Relaxed structures: Fm-3m Au(100) on R-3m CuGaO2(01-12)

2 cells of Au(100) on 1 of CuGaO2(01-12), with [011] along [2-1-10]; the film is strained by +2.8% and +1.8% in the plane and −4.3% along its normal. The learned potential PET-MAD placed the film on the substrate, for up to three pairs of terminations. DFT then relaxed up to 6 Å on each side of the interface, with the rest of the substrate held and the rest of the film rigid, and the same atoms of each slab alone.

The interface (Au12Cu9Ga9O18), relaxed in r2SCAN+rVV10:
48
Lattice="2.96 0 0 0 5.9763 0 0 0 46.08" pbc="T T F"
O 2.959 1.851 6.753
Cu 0.001 0.082 7.322
Ga 1.479 2.864 7.339
O 0.001 4.229 7.707
O 1.481 2.615 9.257
Ga 0 3.848 9.691
Cu 1.483 0.838 9.757
O 1.481 5.037 10.23
O 0 3.352 11.629
Cu 0 1.578 12.159
Ga 1.48 4.566 12.159
O 0 5.78 12.688
O 1.48 4.085 14.086
Cu 1.48 2.311 14.615
Ga 0 5.299 14.615
O 1.48 0.537 15.145
O 0 4.818 16.542
Ga 1.48 0.056 17.072
Cu 0 3.044 17.072
O 0 1.27 17.601
O 1.48 5.551 18.999
Ga 0 0.789 19.528
Cu 1.48 3.777 19.528
O 1.48 2.003 20.057
O 0 0.308 21.455
Ga 1.48 1.522 21.984
Cu 0 4.51 21.984
O 0 2.73 22.503
O 1.478 1.06 23.927
Cu 1.478 5.25 24.346
Ga 2.958 2.273 24.44
O 1.478 3.491 24.885
O 2.957 1.922 26.432
Ga 1.478 3.231 26.831
Cu 2.955 0.173 27.033
O 2.957 4.346 27.249
Au 1.461 0.366 29.347
Au 1.452 3.201 29.549
Au 2.931 1.74 31.446
Au 2.933 4.823 31.352
Au 1.449 0.28 33.402
Au 1.449 3.301 33.364
Au 2.928 1.79 35.361
Au 2.928 4.779 35.361
Au 1.449 0.293 37.349
Au 1.449 3.281 37.349
Au 2.932 1.788 39.298
Au 2.932 4.776 39.298

The strained slab of Fm-3m Au(100) alone (Au12), relaxed in r2SCAN+rVV10:
12
Lattice="2.96 0 0 0 5.9763 0 0 0 23.04" pbc="T T F"
Au 1.446 0.301 6.625
Au 1.446 3.289 6.625
Au 2.925 1.795 8.551
Au 2.925 4.783 8.551
Au 1.444 0.302 10.528
Au 1.444 3.29 10.528
Au 2.925 1.796 12.509
Au 2.925 4.784 12.509
Au 1.445 0.298 14.497
Au 1.445 3.286 14.497
Au 2.928 1.793 16.446
Au 2.928 4.782 16.446
